Relaxed surfaces of HgSn13Se26 (P-1)

Miller indices refer to the conventional cell with roughly a = 13.9 Å, b = 13.9 Å, c = 9.3 Å, alpha = 58.9°, beta = 80.1°, gamma = 120.0°. A slab's termination, or an adsorbate's site, needn't be the most stable one. Unless it was free, the lattice is the bulk crystal's, which may come from another functional.

A (131) slab (4 Hg, 104 Se and 52 Sn atoms), relaxed in r2SCAN+rVV10 with the first 66 atoms held:
160
Lattice="15.3181 0 0 1.7333 23.5697 0 0 0 25.0785" pbc="T T F"
Sn 12.183 6.283 10.377
Sn 12.274 22.757 10.422
Sn 7.175 1.057 10.482
Sn 3.809 2.926 10.543
Sn 0.363 4.594 10.455
Sn 8.817 8.241 10.458
Sn 5.504 10.113 10.477
Sn 2.175 11.89 10.482
Sn 13.908 13.794 10.483
Sn 10.578 15.57 10.487
Sn 7.266 17.443 10.507
Sn 15.719 21.089 10.51
Sn 3.9 19.4 10.588
Se 4.568 0.315 10.746
Se 7.987 14.81 10.742
Se 9.672 21.999 10.679
Se 1.216 2.067 10.78
Se 13.1 3.78 10.78
Se 9.586 5.653 10.778
Se 6.247 7.517 10.783
Se 2.918 9.337 10.814
Se 14.831 11.213 10.804
Se 11.373 12.988 10.816
Se 4.669 16.679 10.803
Se 16.551 18.519 10.842
Se 13.149 20.197 10.75
Hg 13.656 9.031 11.973
Se 7.324 1.383 13.144
Se 0.62 5.074 13.131
Se 12.48 6.849 13.143
Se 9.075 8.725 13.133
Se 12.494 23.112 13.105
Se 4.006 3.252 13.205
Se 5.746 10.545 13.164
Se 2.407 12.409 13.169
Se 14.211 14.282 13.167
Se 10.777 15.995 13.167
Se 7.425 17.747 13.201
Se 15.896 21.434 13.197
Se 4.055 19.632 13.268
Sn 4.728 0.619 13.44
Sn 8.185 15.135 13.404
Sn 13.325 20.542 13.437
Sn 9.827 22.231 13.359
Sn 1.415 2.492 13.46
Sn 13.403 4.268 13.464
Sn 9.818 6.172 13.465
Sn 6.489 7.948 13.47
Sn 3.176 9.821 13.489
Sn 11.63 13.468 13.492
Sn 4.819 17.005 13.465
Sn 1.452 18.874 13.525
Sn 15.128 11.779 13.57
Se 3.898 7.188 13.724
Se 9.059 12.576 13.733
Se 5.582 14.377 13.661
Se 2.212 16.263 13.728
Se 14.147 1.715 13.797
Se 10.742 3.591 13.787
Se 7.283 5.366 13.798
Se 15.898 9.057 13.785
Se 12.462 10.897 13.824
Se 14.178 18.015 13.763
Se 10.744 19.728 13.763
Se 7.23 21.601 13.761
Se 3.891 23.465 13.766
Se 6.877 12.721 6.649
Se 3.448 14.518 6.584
Se 10.337 10.967 6.693
Se 1.863 7.453 6.773
Se 13.785 9.25 6.822
Se 15.473 16.449 6.766
Se 5.329 5.792 6.942
Se 12.169 2.274 7.024
Se 8.756 4.035 6.98
Se 12.275 18.566 7.004
Se 8.8 20.493 7.001
Se 5.475 22.287 7.028
Se 0.283 0.606 7.082
Sn 14.758 6.972 7.606
Sn 11.345 8.746 7.594
Sn 7.945 10.532 7.621
Sn 4.535 12.257 7.641
Sn 2.898 5.269 7.723
Se 12.088 6.105 7.658
Sn 16.318 14.177 7.71
Sn 13.076 16.201 7.739
Sn 9.823 18.167 7.722
Sn 13.17 0.023 7.831
Se 7.076 0.89 7.802
Sn 9.731 1.774 7.806
Se 3.677 2.646 7.84
Sn 6.326 3.554 7.789
Se 15.561 4.336 7.771
Se 8.64 7.909 7.77
Se 5.261 9.659 7.836
Se 1.892 11.545 7.756
Se 13.748 13.402 7.833
Se 10.526 15.332 7.806
Se 7.089 17.233 7.801
Sn 6.396 20 7.777
Se 15.64 20.946 7.818
Sn 2.993 21.902 7.807
Se 12.233 22.677 7.759
Se 3.739 19.101 7.857
Hg 4.462 16.453 7.954
Se 14.933 7.196 10.207
Se 11.395 9.074 10.191
Se 8.096 10.9 10.216
Se 4.731 12.75 10.203
Se 1.327 14.53 10.249
Se 2.954 5.518 10.335
Se 13.234 16.396 10.342
Se 13.196 0.111 10.434
Se 9.776 1.875 10.414
Se 6.42 3.71 10.397
Se 9.851 18.211 10.385
Se 6.507 20.083 10.399
Se 3.036 21.947 10.451
Hg 10.953 0.062 15.818
Se 1.701 2.97 16.109
Se 10.147 6.698 16.107
Se 6.724 8.397 16.143
Se 8.401 15.548 16.096
Se 5.021 17.331 16.146
Se 10.106 22.747 16.101
Se 4.952 1.039 16.156
Se 13.573 4.799 16.2
Se 3.378 10.175 16.175
Se 11.827 13.844 16.177
Se 1.636 19.144 16.225
Se 13.504 20.992 16.157
Sn 10.922 4.121 16.324
Sn 4.072 7.521 16.333
Se 15.303 12.051 16.263
Sn 9.186 12.931 16.329
Sn 5.778 14.675 16.291
Sn 2.39 16.48 16.321
Sn 2.397 0.228 16.359
Sn 14.455 2.197 16.363
Sn 7.493 5.794 16.384
Sn 0.708 9.388 16.392
Sn 12.642 11.221 16.424
Sn 14.32 18.224 16.388
Sn 10.873 20.086 16.363
Sn 7.387 21.869 16.389
Se 6.764 12.415 17.123
Se 3.351 14.209 17.123
Se 1.666 7.122 17.239
Se 15.295 15.963 17.166
Se 11.858 17.865 17.241
Se 8.472 19.612 17.208
Se 4.951 21.46 17.166
Se 5.089 5.309 17.252
Se 13.617 8.958 17.268
Se 10.23 10.751 17.285
Se 11.96 1.833 17.386
Se 8.598 3.629 17.357
Se 1.737 23.538 17.359
Hg 6.484 15.893 19.193

A (1-20) slab (4 Hg, 104 Se and 52 Sn atoms), relaxed in r2SCAN+rVV10:
160
Lattice="18.2985 0 0 2.4945 20.984 0 0 0 25.4975" pbc="T T F"
Se 16.372 20.863 6.714
Se 2.352 11.418 6.821
Se 11.58 11.44 6.821
Se 5.998 20.744 6.817
Se 6.974 2.302 7.221
Se 4.603 11.848 7.231
Se 13.831 11.869 7.243
Sn 13.642 16.468 7.344
Se 9.264 2.586 7.526
Sn 9.286 7.131 7.508
Sn 18.343 7.091 7.546
Sn 4.326 16.592 7.496
Hg 1.59 1.083 7.684
Se 14.155 1.982 7.669
Se 17.968 2.668 7.663
Se 6.421 14.923 8.182
Se 15.711 14.854 8.192
Se 11.37 5.557 8.413
Se 2.1 5.52 8.474
Se 2.597 15.031 8.674
Se 11.871 15.084 8.671
Se 8.488 17.835 8.802
Se 7.498 5.867 8.945
Sn 6.573 19.511 8.928
Sn 16.02 19.477 8.857
Se 16.548 5.79 8.98
Sn 2.27 10.186 9.018
Sn 11.479 10.217 9.023
Se 17.922 17.723 9.054
Sn 16.146 1.421 9.28
Se 4.332 8.655 9.315
Se 13.522 8.662 9.328
Sn 4.508 13.444 9.376
Sn 13.729 13.439 9.405
Sn 6.855 1.178 9.483
Se 14.076 18.038 9.646
Sn 9.347 4.201 9.65
Se 9.563 8.742 9.767
Se 18.612 8.755 9.754
Se 11.322 20.539 9.807
Se 20.348 20.482 9.782
Sn 18.443 4.292 9.888
Se 4.765 18.027 9.909
Se 6.548 11.624 10.291
Se 15.717 11.651 10.366
Sn 6.878 16.23 10.457
Sn 16.092 16.187 10.459
Sn 11.805 6.956 10.633
Se 4.766 0.271 10.702
Se 1.976 2.447 10.682
Se 11.258 2.386 10.669
Sn 2.647 6.955 10.692
Se 14.21 0.038 10.759
Se 2.726 11.89 10.885
Se 11.913 11.933 10.882
Se 17.991 14.436 11.227
Se 8.845 14.462 11.153
Se 7.511 2.892 11.277
Sn 9.37 19.083 11.332
Se 16.556 2.896 11.358
Sn 18.55 19.076 11.38
Se 13.686 5.284 11.548
Se 4.509 5.255 11.597
Sn 4.755 10.208 11.635
Sn 13.916 10.204 11.666
Se 5.007 14.772 11.753
Se 14.17 14.827 11.75
Se 9.848 5.59 11.99
Se 11.301 17.229 12.046
Se 20.321 17.196 11.968
Sn 9.395 1.045 12.059
Sn 0.184 1.052 12.139
Se 18.968 5.655 12.169
Se 6.626 8.309 12.505
Sn 6.939 13.066 12.508
Se 15.821 8.351 12.564
Sn 16.066 13.104 12.613
Hg 18.522 8.602 12.714
Se 7.352 17.599 12.73
Se 16.577 17.735 12.65
Hg 9.31 8.361 12.784
Se 13.749 20.212 12.847
Se 4.675 20.348 12.768
Sn 11.766 3.86 12.885
Se 12.01 8.612 12.933
Sn 2.594 3.897 12.99
Se 2.907 8.654 12.992
Se 8.864 11.308 13.329
Sn 9.349 15.911 13.359
Sn 18.437 15.918 13.439
Se 17.983 11.373 13.508
Se 19.025 20.718 13.452
Se 10.005 20.751 13.53
Se 13.662 2.136 13.747
Se 4.526 2.191 13.745
Sn 13.916 6.759 13.832
Sn 4.778 6.755 13.863
Se 5.024 11.708 13.9
Se 14.146 11.679 13.95
Se 11.275 14.067 14.14
Sn 11.776 18.871 14.117
Se 2.023 14.071 14.22
Sn 2.658 18.864 14.165
Se 0.688 2.502 14.345
Se 9.841 2.527 14.27
Se 15.919 5.03 14.615
Se 6.807 5.073 14.613
Se 13.621 16.925 14.738
Sn 6.886 10.008 14.806
Se 7.557 14.516 14.815
Se 16.574 14.577 14.829
Se 4.767 16.692 14.796
Sn 16.026 10.007 14.864
Sn 2.655 0.733 15.04
Sn 11.74 0.776 15.039
Se 12.114 5.312 15.131
Se 2.985 5.339 15.207
Sn 9.389 12.672 15.609
Se 7.263 19.92 15.588
Se 9.22 8.208 15.744
Se 18.269 8.221 15.73
Se 19.004 17.408 15.69
Se 9.978 17.466 15.716
Sn 18.485 12.762 15.847
Se 16.25 19.909 15.852
Sn 2.678 15.785 16.015
Sn 5.025 3.519 16.122
Sn 14.102 3.524 16.093
Se 5.201 8.308 16.182
Se 14.31 8.301 16.17
Sn 11.685 15.542 16.217
Se 12.404 20.225 16.444
Sn 16.352 6.746 16.475
Sn 7.263 6.777 16.48
Se 11.283 11.173 16.517
Se 2.035 11.096 16.552
Sn 5.454 18.436 16.569
Sn 14.306 18.47 16.641
Se 3.54 20.113 16.695
Se 6.936 1.933 16.823
Se 15.961 1.879 16.826
Se 7.433 11.444 17.024
Se 16.462 11.407 17.084
Se 3.112 2.04 17.316
Se 12.12 2.109 17.306
Se 9.864 14.295 17.834
Se 13.677 14.981 17.829
Hg 7.944 15.88 17.814
Sn 5.207 0.371 18.001
Sn 18.546 9.832 17.99
Sn 9.489 9.873 17.951
Se 18.568 14.377 17.971
Sn 14.19 0.495 18.154
Se 4.93 5.115 18.266
Se 14.001 5.095 18.255
Se 2.559 14.661 18.276
Se 7.181 5.545 18.676
Se 16.252 5.523 18.676
Se 6.03 17.204 18.68
Se 13.954 17.084 18.783

A (-231) slab (3 Hg, 78 Se and 39 Sn atoms), relaxed in r2SCAN+rVV10 with the first 46 atoms held:
120
Lattice="10.1702 0 0 2.4481 23.5062 0 0 0 28.8817" pbc="T T F"
Se 6.833 6.756 11.981
Sn 10.662 14.152 12.052
Se 4.218 21.468 12.073
Se 9.764 4.229 12.42
Sn 3.484 11.81 12.39
Se 7.232 19.138 12.38
Se 2.641 1.929 12.67
Sn 6.478 9.355 12.725
Se 10.223 16.747 12.733
Se 8.064 23.043 12.98
Sn 9.3 6.815 13.117
Se 2.971 14.334 13.154
Se 10.849 20.512 13.358
Sn 2.103 4.505 13.502
Se 5.955 11.911 13.51
Sn 5.254 2.246 13.735
Se 3.739 17.995 13.704
Se 8.936 9.44 13.814
Se 6.742 15.69 14.054
Hg 5.414 23.127 14.111
Sn 10.499 23.127 14.111
Se 1.638 7.058 14.168
Se 9.614 13.308 14.407
Se 4.641 4.752 14.518
Sn 3.126 20.502 14.487
Se 2.425 10.837 14.712
Sn 6.277 18.243 14.72
Se 7.701 2.236 14.864
Se 5.409 8.413 15.067
Sn 9.25 15.933 15.105
Se 2.764 23.211 15.242
Se 8.327 6.001 15.489
Sn 1.902 13.393 15.496
Se 5.739 20.819 15.552
Se 1.148 3.61 15.841
Sn 4.896 10.938 15.832
Se 8.786 18.519 15.802
Se 4.162 1.28 16.149
Sn 7.889 8.595 16.17
Se 11.717 15.992 16.241
Se 9.454 22.3 16.485
Sn 0.664 6.191 16.556
Se 4.39 13.506 16.577
Sn 3.657 3.848 16.894
Se 7.405 11.176 16.884
Se 2.215 19.773 16.924
Se 4.231 17.775 6.695
Se 7.022 15.054 7.115
Se 9.944 12.56 7.467
Se 2.661 9.914 7.946
Se 5.846 7.895 8.118
Sn 3.652 19.739 8.207
Sn 6.243 17.212 8.338
Se 2.821 22.077 8.368
Se 8.806 5.473 8.471
Sn 9.078 14.727 8.683
Se 4.489 0.385 9.073
Se 1.054 2.186 9.081
Sn 1.765 12.303 9.08
Se 6.052 19.837 9.156
Hg 2.139 7.786 9.327
Se 8.793 17.382 9.308
Sn 4.941 9.975 9.407
Sn 7.859 7.586 9.722
Se 11.638 14.965 9.66
Se 4.355 12.597 9.811
Se 9.479 21.387 9.816
Sn 10.599 4.451 9.948
Sn 3.526 2.502 10.17
Se 2.813 5.456 10.22
Se 2.303 18.753 10.216
Se 7.396 10.318 10.369
Se 5.21 16.351 10.598
Sn 6.528 0.288 10.657
Sn 11.871 21.427 10.814
Se 10.125 8.192 10.892
Se 8.125 13.946 10.997
Se 6.209 2.936 11.302
Se 11.085 11.534 11.41
Sn 4.741 18.922 11.416
Se 9.074 0.48 11.66
Se 3.921 9.165 11.68
Sn 7.731 16.567 11.683
Se 5.289 17.394 17.138
Sn 6.646 1.385 17.218
Se 10.426 8.799 17.204
Se 8.186 15.026 17.445
Se 3.22 6.436 17.549
Sn 11.897 22.33 17.534
Se 6.212 4.007 17.922
Se 11.062 12.514 17.865
Se 3.897 10.067 18.217
Sn 7.857 17.676 18.154
Sn 4.76 19.859 18.172
Se 9.137 1.446 18.346
Se 6.907 7.722 18.536
Sn 10.715 15.182 18.53
Se 4.182 22.513 18.727
Se 9.883 5.357 18.935
Sn 3.469 12.697 18.881
Se 7.202 20.01 19.066
Sn 6.493 10.35 19.205
Se 2.679 2.995 19.269
Sn 9.509 8.009 19.543
Se 5.511 0.56 19.587
Se 9.93 17.368 19.682
Se 10.591 21.477 19.764
Sn 2.334 5.646 19.899
Se 2.632 14.854 20.067
Sn 5.275 3.227 20.243
Hg 5.845 16.084 20.21
Se 5.587 12.485 20.384
Sn 8.024 0.654 20.588
Se 3.715 19.199 20.604
Se 8.586 10.109 20.735
Sn 2.816 21.531 20.73
Se 1.439 7.769 21.068
Se 4.433 5.374 21.417
Se 7.347 2.837 21.792
Se 12.427 23.479 22.259

A (-231) slab (5 Hg, 130 Se and 65 Sn atoms), relaxed in r2SCAN+rVV10 with the first 46 atoms held:
200
Lattice="10.1702 0 0 2.4481 23.5062 0 0 0 37.8904" pbc="T T F"
Se 9.454 22.3 16.485
Sn 0.664 6.191 16.556
Se 4.39 13.506 16.577
Sn 3.657 3.848 16.894
Se 7.405 11.176 16.884
Se 2.215 19.773 16.924
Sn 6.651 1.393 17.23
Se 10.396 8.785 17.237
Se 5.262 17.474 17.174
Se 8.237 15.081 17.484
Sn 11.921 22.36 17.621
Se 3.144 6.373 17.659
Se 11.022 12.55 17.862
Se 6.128 3.949 18.014
Sn 4.724 20.049 18.006
Se 3.912 10.034 18.208
Sn 7.874 17.791 18.239
Se 9.108 1.478 18.319
Se 6.915 7.728 18.558
Hg 5.587 15.165 18.615
Sn 10.672 15.165 18.615
Se 4.258 22.603 18.672
Se 9.787 5.346 18.912
Sn 3.299 12.54 18.991
Se 7.262 20.297 19.022
Se 2.598 2.875 19.216
Sn 6.449 10.281 19.224
Se 10.322 17.78 19.368
Se 5.581 0.452 19.572
Sn 9.423 7.971 19.609
Se 2.937 15.25 19.746
Sn 2.075 5.431 20.001
Se 10.948 21.546 19.993
Se 5.911 12.857 20.056
Sn 5.069 2.976 20.336
Se 8.958 10.557 20.306
Se 3.769 19.154 20.346
Sn 8.061 0.634 20.674
Se 1.72 8.03 20.745
Se 6.783 16.824 20.653
Se 9.626 14.338 20.99
Se 4.563 5.544 21.082
Sn 3.285 21.735 21.061
Se 7.577 3.214 21.389
Se 2.387 11.811 21.428
Sn 6.277 19.393 21.399
Se 4.2 17.642 6.702
Se 7.016 14.965 7.13
Se 9.993 12.557 7.463
Se 2.673 9.953 7.924
Se 5.876 7.961 8.097
Sn 3.625 19.591 8.222
Se 2.749 21.922 8.327
Se 8.913 5.589 8.409
Sn 6.218 17.102 8.353
Sn 9.092 14.698 8.692
Se 1.258 2.413 8.993
Sn 1.78 12.322 9.106
Se 6.025 19.709 9.159
Hg 2.116 7.89 9.306
Se 8.783 17.343 9.282
Sn 4.951 10.008 9.423
Se 6.529 23.237 9.354
Sn 7.846 7.618 9.74
Se 11.657 14.977 9.652
Se 4.35 12.605 9.814
Se 9.425 21.089 9.78
Sn 0.509 4.666 9.986
Se 2.3 18.624 10.243
Se 2.847 5.657 10.251
Sn 3.312 1.872 10.405
Se 7.376 10.342 10.419
Se 5.233 16.271 10.643
Sn 8.765 23.391 10.7
Sn 11.823 21.289 10.767
Se 10.095 8.307 10.876
Se 5.726 2.709 10.988
Se 8.168 13.937 11.019
Se 11.072 11.566 11.424
Se 8.874 0.39 11.506
Sn 4.743 18.833 11.47
Se 3.903 9.179 11.682
Sn 7.767 16.551 11.693
Se 6.821 6.774 11.99
Se 4.127 21.409 12.01
Sn 10.707 14.208 12.07
Se 9.66 4.333 12.321
Sn 3.447 11.772 12.431
Se 7.252 19.112 12.433
Se 10.254 16.777 12.74
Se 2.434 1.81 12.84
Sn 6.455 9.376 12.777
Sn 9.377 6.911 13.089
Se 3.014 14.321 13.134
Se 8.003 22.902 13.133
Se 10.849 20.491 13.296
Sn 2.266 4.687 13.383
Se 5.913 11.92 13.491
Sn 5.19 2.223 13.752
Se 3.729 17.933 13.77
Se 8.888 9.491 13.887
Se 6.782 15.662 14.058
Hg 5.38 23.024 14.079
Sn 10.515 23.085 14.07
Se 1.648 7.204 14.178
Se 9.638 13.332 14.402
Sn 3.074 20.466 14.467
Se 4.805 4.741 14.554
Se 2.403 10.836 14.736
Se 7.682 2.193 14.768
Sn 6.307 18.211 14.766
Se 5.385 8.409 15.08
Sn 9.275 15.948 15.132
Se 2.749 23.194 15.204
Se 8.359 6.016 15.438
Sn 1.911 13.402 15.515
Se 5.714 20.805 15.526
Se 1.212 3.688 15.744
Se 8.813 18.529 15.813
Sn 4.889 10.941 15.858
Se 4.153 1.277 16.171
Sn 7.881 8.585 16.193
Se 11.742 16.002 16.229
Se 5.408 9.489 21.683
Sn 9.277 16.941 21.731
Se 0.384 0.803 21.754
Se 8.403 7.094 21.957
Sn 1.922 14.401 22.124
Se 5.792 21.939 22.106
Se 1.036 4.579 22.369
Sn 4.896 12.079 22.503
Se 8.788 19.521 22.458
Se 4.1 2.06 22.699
Sn 8.027 9.825 22.728
Se 11.744 17.025 22.81
Hg 5.8 7.159 23.105
Sn 10.832 7.204 23.079
Se 9.519 23.276 23.059
Se 4.436 14.641 23.162
Se 2.325 20.875 23.439
Sn 3.489 4.543 23.507
Se 7.439 12.351 23.51
Sn 6.607 2.337 23.778
Se 5.299 18.495 23.781
Se 10.489 9.805 23.873
Se 8.229 16.09 24.112
Sn 12.006 23.456 24.136
Se 3.091 7.245 24.247
Se 11.14 13.617 24.52
Sn 4.821 21.06 24.493
Se 5.97 4.861 24.628
Se 9.113 2.533 24.835
Sn 7.798 18.66 24.831
Se 3.963 11.225 24.88
Se 1.951 0.175 25.127
Se 6.912 8.872 25.165
Sn 10.712 16.219 25.19
Se 9.701 6.347 25.373
Se 7.39 21.292 25.456
Sn 3.476 13.805 25.561
Se 10.352 18.856 25.827
Se 2.547 3.737 25.915
Sn 6.478 11.464 25.879
Se 5.617 1.425 26.165
Sn 9.398 8.932 26.194
Se 3.094 16.428 26.2
Sn 1.974 6.297 26.494
Se 11.089 22.602 26.522
Se 6.04 14.053 26.559
Se 9.021 11.559 26.934
Se 3.912 20.273 26.932
Sn 8.199 1.718 27.213
Sn 5.039 3.844 27.244
Se 1.701 8.927 27.335
Se 6.852 17.891 27.265
Sn 3.525 22.939 27.484
Se 9.764 15.432 27.59
Se 4.426 6.489 27.754
Sn 6.527 20.572 27.819
Se 2.535 12.995 27.953
Se 7.494 4.064 28.079
Sn 9.455 18.123 28.179
Se 5.469 10.593 28.254
Se 8.236 8.092 28.534
Sn 2.19 15.676 28.546
Se 0.189 1.552 28.661
Se 0.656 5.453 28.705
Sn 5.14 13.264 28.898
Se 5.688 22.753 28.954
Sn 8.022 10.786 29.23
Hg 6.415 0.228 29.289
Se 8.65 20.345 29.299
Se 3.96 3.175 29.636
Sn 10.713 8.148 29.564
Sn 3.028 5.502 29.72
Se 11.512 17.825 29.723
Se 4.274 15.402 30.074
Se 7.23 12.951 30.413
Se 10.057 10.327 30.794
Se 2.436 7.417 31.274

A (3-21) slab (3 Hg, 78 Se and 39 Sn atoms), relaxed in r2SCAN+rVV10:
120
Lattice="10.1702 0 0 3.3112 27.803 0 0 0 25.8707" pbc="T T F"
Se 5.775 14.33 6.702
Se 10.361 19.376 6.978
Se 3.167 8.839 7.059
Se 7.91 13.74 7.383
Sn 5.779 26.142 7.377
Se 2.321 18.743 7.639
Se 8.942 7.335 7.775
Se 3.179 25.491 7.84
Sn 6.221 3.444 8.016
Sn 1.208 7.65 8.07
Se 6.367 23.617 8.157
Se 3.925 2.086 8.329
Sn 4.767 12.895 8.54
Se 7.435 1.012 8.597
Se 2.104 5.302 8.665
Se 6.162 10.716 8.8
Sn 9.327 17.929 8.792
Se 2.464 12.084 8.953
Se 10.616 15.678 9.003
Sn 9.386 4.912 9.124
Se 6.954 17.209 9.082
Sn 3.916 23.171 9.176
Se 11.727 22.25 9.283
Hg 13.409 27.645 9.256
Sn 3.737 9.735 9.535
Se 5.008 20.66 9.494
Sn 5.084 0.251 9.622
Sn 8.043 14.853 9.792
Se 9.395 25.553 9.89
Sn 2.473 19.862 10.049
Se 6.001 26.938 10.037
Se 0.314 2.262 10.235
Se 4.914 7.363 10.406
Se 1.357 8.825 10.416
Se 6.804 4.234 10.565
Se 9.08 12.389 10.62
Se 5.59 14.061 10.714
Sn 7.014 24.569 10.691
Se 3.476 17.321 10.771
Se 10.202 19.004 10.982
Sn 2.522 6.311 11.115
Sn 7.943 1.955 11.188
Se 7.961 22.167 11.312
Sn 6.62 11.621 11.436
Sn 11.214 16.45 11.529
Se 4.491 23.938 11.578
Se 10.09 5.639 11.792
Se 12.245 27.135 11.815
Se 3.458 3.945 11.973
Sn 5.408 21.39 12.033
Se 5.535 0.969 12.062
Se 4.17 10.679 12.094
Se 7.687 9.234 12.152
Se 1.92 13.977 12.178
Se 8.662 15.798 12.288
Se 6.45 18.977 12.638
Sn 9.851 26.277 12.604
Se 2.924 20.589 12.702
Sn 0.956 3.259 12.805
Sn 5.258 8.317 12.935
Hg 10.343 8.317 12.935
Sn 9.56 13.375 13.066
Se 10.903 23.849 13.168
Se 7.377 25.461 13.232
Sn 3.976 18.161 13.266
Se 1.854 0.837 13.582
Se 8.595 2.658 13.692
Se 2.828 7.401 13.718
Se 6.346 5.955 13.776
Se 4.981 15.665 13.808
Sn 8.419 23.048 13.838
Se 7.058 12.689 13.898
Se 10.596 10.996 14.079
Se 11.752 17.303 14.056
Sn 9.471 0.185 14.342
Se 9.336 20.499 14.293
Sn 3.896 5.014 14.435
Se 5.866 22.271 14.559
Sn 2.573 14.68 14.683
Sn 7.994 10.323 14.756
Se 3.625 25.433 14.889
Se 10.35 27.116 15.1
Se 4.925 2.574 15.156
Sn 6.813 19.869 15.18
Se 1.435 4.246 15.251
Se 3.711 12.401 15.306
Se 9.158 7.809 15.455
Se 5.601 9.271 15.464
Se 10.202 14.373 15.635
Se 7.826 17.499 15.833
Sn 11.353 24.576 15.822
Se 4.432 18.884 15.98
Sn 2.473 1.782 16.079
Sn 5.431 16.384 16.248
Sn 6.778 6.9 16.335
Se 8.819 23.777 16.377
Hg 10.588 16.792 16.614
Se 12.27 22.188 16.588
Sn 11.3 11.722 16.747
Sn 9.911 21.266 16.695
Se 6.873 27.229 16.788
Se 10.07 0.957 16.868
Se 8.051 4.551 16.918
Se 4.354 5.918 17.071
Sn 4.5 26.509 17.078
Se 8.411 11.332 17.206
Sn 5.748 3.739 17.331
Se 3.08 15.622 17.274
Se 6.591 14.548 17.542
Se 7.46 20.82 17.713
Sn 9.307 8.984 17.801
Sn 4.294 13.191 17.855
Se 10.648 18.946 18.031
Se 1.574 9.299 18.095
Se 11.506 25.695 18.231
Se 2.606 2.895 18.487
Sn 8.048 18.295 18.493
Se 7.349 7.796 18.812
Se 3.465 25.062 18.892
Se 4.74 2.305 19.168
